Relaxed structures: PtAl4Si

Films of PtAl4Si with (10-10) faces were cut to different thicknesses. Each has the bulk's composition, and bare surfaces. Indices refer to the conventional cell of the ordered crystal (R-3m). The in-plane lattice was held at the bulk's, and all atoms relaxed.

The (10-10) surface of PtAl4Si (R-3m), 3.7 Å film, relaxed in r2SCAN:
18
Lattice="4.2262 0 0 0 20.3725 0 0 0 15.4415" pbc="T T F"
Si 2.113 3.402 6.322
Al 2.113 0.933 6.394
Al 2.113 10.969 6.709
Al 2.113 5.816 6.791
Pt 2.113 13.452 6.789
Al 2.113 15.896 6.823
Pt 0 6.791 7.721
Al 0 9.351 7.664
Si 0 16.977 7.721
Al 0 19.764 7.69
Al 0 4.231 7.778
Al 0 14.19 7.752
Al 2.113 18.058 8.618
Pt 2.113 0.13 8.652
Al 2.113 2.613 8.732
Al 2.113 7.766 8.65
Al 2.113 12.649 9.047
Si 2.113 10.179 9.12

The (10-10) surface of PtAl4Si (R-3m), 3.7 Å film, relaxed in PBEsol:
18
Lattice="4.2287 0 0 0 20.2852 0 0 0 15.4415" pbc="T T F"
Si 2.114 3.391 6.308
Al 2.114 0.916 6.379
Al 2.114 10.911 6.707
Al 2.114 5.817 6.758
Pt 2.114 13.385 6.787
Al 2.114 15.829 6.808
Pt 0 6.762 7.721
Al 0 9.312 7.669
Si 0 16.904 7.721
Al 0 19.687 7.684
Al 0 4.211 7.773
Al 0 14.122 7.757
Al 2.114 17.979 8.634
Pt 2.114 0.139 8.655
Al 2.114 2.612 8.735
Al 2.114 7.707 8.683
Si 2.114 10.132 9.134
Al 2.114 12.608 9.062

The (10-10) surface of PtAl4Si (R-3m), 4.9 Å film, relaxed in r2SCAN:
24
Lattice="4.2262 0 0 0 20.3725 0 0 0 16.6623" pbc="T T F"
Al 2.113 1.261 6.413
Si 2.113 3.675 6.421
Al 2.113 15.71 6.365
Si 0 16.97 6.661
Pt 2.113 13.253 6.751
Al 2.113 6.01 7.198
Al 2.113 10.828 7.401
Al 0 14.167 7.48
Al 0 9.2 7.622
Al 0 19.233 7.571
Al 0 4.196 7.781
Pt 0 6.787 8.257
Pt 2.113 0.004 8.405
Al 2.113 2.595 8.881
Al 2.113 17.964 9.04
Al 2.113 7.931 9.092
Al 2.113 12.996 9.182
Al 0 16.335 9.261
Al 0 0.781 9.464
Pt 0 13.91 9.911
Si 2.113 10.193 10.001
Si 0 3.116 10.242
Al 0 5.53 10.249
Al 0 11.453 10.297

The (10-10) surface of PtAl4Si (R-3m), 4.9 Å film, relaxed in PBEsol:
24
Lattice="4.2287 0 0 0 20.2852 0 0 0 16.6623" pbc="T T F"
Si 2.114 3.552 6.396
Al 2.114 1.111 6.458
Al 2.114 15.779 6.514
Pt 2.114 13.303 6.719
Al 2.114 5.96 6.974
Si 0 17.058 6.99
Al 2.114 10.86 7.166
Al 0 19.495 7.446
Al 0 14.126 7.522
Al 0 4.14 7.754
Al 0 9.206 7.788
Pt 0 6.72 8.065
Pt 2.114 0.042 8.597
Al 2.114 2.622 8.909
Al 2.114 17.841 8.874
Al 2.114 12.92 9.14
Al 2.114 7.552 9.217
Al 0 16.187 9.497
Al 0 0.802 9.688
Si 2.114 9.989 9.673
Pt 0 13.744 9.944
Al 0 11.268 10.148
Al 0 5.651 10.204
Si 0 3.21 10.267

The (10-10) surface of PtAl4Si (R-3m), 6.1 Å film, relaxed in r2SCAN:
30
Lattice="4.2262 0 0 0 20.3725 0 0 0 17.883" pbc="T T F"
Al 2.113 0.922 6.639
Al 2.113 11.011 6.561
Pt 2.113 13.509 6.605
Si 2.113 3.382 6.697
Al 2.113 15.964 6.662
Al 2.113 5.881 6.85
Al 0 9.23 7.385
Si 0 17.168 7.415
Al 0 14.202 7.621
Al 0 19.743 7.64
Pt 0 6.764 7.848
Al 0 4.219 7.942
Al 2.113 17.882 8.812
Pt 2.113 0 8.942
Si 2.113 10.186 8.942
Al 2.113 12.695 8.92
Al 2.113 7.678 8.963
Al 2.113 2.49 9.071
Al 0 16.154 9.941
Pt 0 13.608 10.035
Al 0 0.629 10.243
Al 0 6.171 10.262
Si 0 3.204 10.468
Al 0 11.143 10.498
Al 2.113 14.491 11.033
Al 2.113 4.409 11.221
Si 2.113 16.99 11.186
Al 2.113 19.451 11.244
Pt 2.113 6.863 11.278
Al 2.113 9.362 11.322

The (10-10) surface of PtAl4Si (R-3m), 6.1 Å film, relaxed in PBEsol:
30
Lattice="4.2287 0 0 0 20.2852 0 0 0 17.883" pbc="T T F"
Al 2.114 10.96 6.547
Al 2.114 0.91 6.627
Pt 2.114 13.446 6.593
Si 2.114 3.373 6.687
Al 2.114 15.895 6.658
Al 2.114 5.867 6.853
Al 0 9.202 7.405
Si 0 17.102 7.401
Al 0 14.143 7.603
Al 0 19.664 7.639
Pt 0 6.736 7.86
Al 0 4.192 7.964
Al 2.114 17.799 8.814
Pt 2.114 0 8.942
Si 2.114 10.143 8.942
Al 2.114 12.648 8.91
Al 2.114 7.637 8.973
Al 2.114 2.486 9.069
Al 0 16.093 9.919
Pt 0 13.549 10.023
Al 0 0.621 10.244
Al 0 6.142 10.28
Si 0 3.183 10.482
Al 0 11.083 10.478
Al 2.114 14.419 11.03
Al 2.114 4.39 11.225
Si 2.114 16.912 11.196
Pt 2.114 6.839 11.29
Al 2.114 9.325 11.336
Al 2.114 19.375 11.256

The (10-10) surface of PtAl4Si (R-3m), 7.3 Å film, relaxed in r2SCAN:
36
Lattice="4.2262 0 0 0 20.3725 0 0 0 19.1038" pbc="T T F"
Al 2.113 11.062 6.504
Si 2.113 3.321 6.559
Pt 2.113 13.543 6.585
Al 2.113 0.848 6.699
Al 2.113 5.85 6.791
Al 2.113 15.996 6.816
Al 0 9.23 7.424
Al 0 14.131 7.586
Al 0 4.207 7.706
Si 0 17.193 7.658
Al 0 19.741 7.742
Pt 0 6.747 7.781
Si 2.113 10.146 8.888
Al 2.113 12.742 8.906
Al 2.113 2.571 9.003
Al 2.113 7.612 8.953
Pt 2.113 0.057 9.068
Al 2.113 17.947 9.138
Pt 0 13.525 10.035
Al 0 16.007 9.966
Al 0 11.011 10.101
Al 0 0.84 10.198
Si 0 3.435 10.216
Al 0 5.97 10.15
Pt 2.113 6.834 11.323
Al 2.113 9.375 11.398
Al 2.113 14.213 11.362
Si 2.113 16.761 11.446
Al 2.113 19.824 11.517
Al 2.113 4.351 11.68
Al 0 7.731 12.313
Al 0 17.958 12.288
Al 0 12.733 12.405
Pt 0 0.039 12.519
Si 0 10.261 12.545
Al 0 2.519 12.6

The (10-10) surface of PtAl4Si (R-3m), 7.3 Å film, relaxed in PBEsol:
36
Lattice="4.2287 0 0 0 20.2852 0 0 0 19.1038" pbc="T T F"
Si 2.114 3.318 6.526
Al 2.114 11.016 6.509
Pt 2.114 13.487 6.601
Al 2.114 0.85 6.682
Al 2.114 5.85 6.772
Al 2.114 15.937 6.842
Al 0 9.208 7.433
Al 0 14.087 7.595
Si 0 17.128 7.649
Al 0 4.187 7.696
Al 0 19.66 7.737
Pt 0 6.728 7.775
Si 2.114 10.102 8.9
Al 2.114 12.685 8.919
Al 2.114 2.58 8.987
Al 2.114 7.576 8.961
Pt 2.114 0.059 9.053
Al 2.114 17.861 9.143
Al 0 15.947 9.961
Al 0 5.947 10.143
Al 0 10.944 10.117
Pt 0 13.464 10.05
Al 0 0.839 10.185
Si 0 3.422 10.204
Pt 2.114 6.796 11.329
Al 2.114 9.337 11.408
Al 2.114 14.148 11.367
Si 2.114 16.681 11.455
Al 2.114 19.721 11.509
Al 2.114 4.315 11.671
Al 0 7.674 12.332
Al 0 17.872 12.261
Al 0 12.674 12.422
Pt 0 0.037 12.502
Al 0 2.507 12.595
Si 0 10.205 12.578
